Relaxed surfaces of Ta14S29 (P1)

Miller indices refer to the conventional cell with roughly a = 12.0 Å, b = 11.5 Å, c = 9.4 Å, alpha = 59.1°, beta = 113.2°, gamma = 76.1°. A slab's termination, or an adsorbate's site, needn't be the most stable one. Unless it was free, the lattice is the bulk crystal's, which may come from another functional.

A (001) slab (58 S and 28 Ta atoms, net moment 3.7 μB), relaxed in r2SCAN+rVV10 with the first 42 atoms held:
86
Lattice="11.5552 0 0 -2.8788 11.6785 0 0 0 26.116" pbc="T T F"
Ta 5.092 0.33 10.631
Ta 7.958 1.881 10.585
Ta 5.106 3.589 10.577
Ta 8.004 5.354 10.571
Ta 5.159 7.131 10.581
Ta 7.971 8.668 10.64
Ta 5.092 10.402 10.649
Ta 10.655 0.322 10.744
Ta 2.288 2.107 10.671
Ta -0.65 3.702 10.678
Ta 2.115 5.285 10.695
Ta -0.636 6.995 10.688
Ta 2.161 8.675 10.656
Ta -0.6 10.231 10.692
S 1.204 0.337 12.095
S 7.087 3.64 12.065
S 4.23 5.407 12.1
S 6.987 0.329 12.216
S 4.161 1.997 12.208
S 9.85 2.066 12.22
S 9.867 5.343 12.197
S 1.265 6.999 12.245
S 7.036 6.99 12.159
S -1.679 8.655 12.224
S 4.122 8.684 12.176
S 1.26 10.367 12.232
S 1.225 3.641 12.267
S 6.992 10.283 12.254
S 5.288 4.772 13.849
S 2.516 0.684 15.417
S -0.424 5.635 15.424
S 8.264 7.311 15.442
S -0.372 9.002 15.437
S 8.297 0.639 15.517
S 5.38 2.271 15.531
S -0.437 2.378 15.483
S 2.484 3.996 15.505
S 8.257 4.009 15.477
S 2.522 7.372 15.508
S 5.394 9.001 15.491
S 2.542 10.68 15.489
S 8.271 10.707 15.587
S 1.169 0.305 7.337
S 6.985 0.293 9.028
S 4.114 1.964 9.047
S 7.033 3.659 9.038
S 7.049 7.021 9.024
S 9.932 2.028 9.111
S 1.243 3.653 9.093
S 9.951 5.344 9.092
S 1.268 6.98 9.12
S -1.639 8.658 9.119
S 4.09 8.714 9.086
S 7.025 10.343 9.102
S 1.23 10.35 9.083
S 4.122 5.36 9.191
S 1.197 0.327 9.283
S 5.258 5.659 15.711
Ta 0.585 0.711 17.026
Ta 3.445 2.324 17.04
Ta 9.178 2.346 17.044
Ta 0.554 4.066 17.037
Ta 9.226 5.669 17.02
Ta 0.549 7.262 16.997
Ta 9.208 8.983 17.021
Ta 0.573 10.677 16.972
Ta 6.384 0.681 17.08
Ta 6.414 3.899 17.084
Ta 3.248 5.672 17.137
Ta 6.438 7.451 17.064
Ta 3.481 9.013 17.063
Ta 6.36 10.62 17.097
S 5.354 5.682 18.485
S -0.382 9.01 18.516
S 2.502 0.639 18.563
S 8.303 0.656 18.627
S -0.41 2.341 18.564
S 5.348 2.319 18.629
S 2.455 3.941 18.64
S 8.285 4.025 18.624
S -0.429 5.679 18.596
S 8.304 7.331 18.609
S 2.438 7.405 18.628
S 5.37 8.994 18.649
S 2.476 10.683 18.581
S 8.325 10.694 18.605

A (001) slab (58 S and 28 Ta atoms, net moment 1.4 μB), relaxed in r2SCAN+rVV10 with the first 43 atoms held:
86
Lattice="11.5552 0 0 -2.8788 11.6785 0 0 0 26.1284" pbc="T T F"
S 1.204 0.337 10.526
S 7.087 3.64 10.497
S 4.23 5.407 10.531
S 6.987 0.329 10.647
S 4.161 1.997 10.64
S 9.867 5.343 10.629
S 7.036 6.99 10.59
S 4.122 8.684 10.607
S 9.85 2.066 10.652
S 1.225 3.641 10.699
S 1.265 6.999 10.676
S -1.679 8.655 10.655
S 6.992 10.283 10.686
S 1.26 10.367 10.663
S 5.288 4.772 12.28
S 2.516 0.684 13.849
S 8.297 0.639 13.948
S -0.437 2.378 13.914
S 2.484 3.996 13.936
S 8.257 4.009 13.909
S -0.424 5.635 13.856
S 8.264 7.311 13.873
S 2.522 7.372 13.94
S -0.372 9.002 13.869
S 5.394 9.001 13.922
S 2.542 10.68 13.92
S 5.38 2.271 13.963
S 8.271 10.707 14.018
S 5.259 5.653 14.149
Ta 0.625 0.791 15.411
Ta 0.544 7.221 15.415
Ta 9.248 8.928 15.407
Ta 0.591 10.693 15.401
Ta 6.385 0.655 15.518
Ta 3.437 2.329 15.47
Ta 9.182 2.336 15.486
Ta 6.42 3.892 15.522
Ta 0.557 4.063 15.479
Ta 9.234 5.67 15.461
Ta 6.43 7.446 15.501
Ta 3.492 9.041 15.507
Ta 6.257 10.625 15.525
Ta 3.241 5.661 15.574
S 6.998 0.283 7.478
S 4.108 1.965 7.477
S 1.238 3.65 7.547
S 7.035 3.665 7.459
S 9.936 5.345 7.506
S 1.253 6.997 7.546
S 7.046 7.014 7.465
S 4.091 8.718 7.495
S 1.236 10.338 7.546
S 7.026 10.344 7.505
S 1.206 0.331 7.554
S 9.934 2.032 7.562
S -1.637 8.656 7.558
S 4.116 5.347 7.653
Ta 7.94 1.904 9.023
Ta 5.129 3.558 9.014
Ta 7.998 5.347 9.004
Ta 5.153 7.152 9.017
Ta 10.775 0.301 9.103
Ta 5.11 0.36 9.072
Ta 2.246 2.019 9.077
Ta -0.671 3.726 9.119
Ta 2.085 5.322 9.129
Ta -0.66 6.969 9.112
Ta 2.196 8.663 9.096
Ta 7.944 8.693 9.073
Ta -0.665 10.312 9.094
Ta 5.134 10.347 9.076
S 5.353 5.673 16.919
S -0.379 9.011 16.932
S 8.33 10.71 16.901
S 2.493 0.637 16.995
S -0.409 2.335 17.006
S -0.424 5.673 17.043
S 8.309 7.344 17.037
S 2.464 10.683 17.03
S 8.303 0.662 17.075
S 5.35 2.312 17.055
S 2.46 3.936 17.08
S 8.288 4.027 17.061
S 2.439 7.407 17.05
S 5.383 8.979 17.099
S 8.395 10.721 18.842
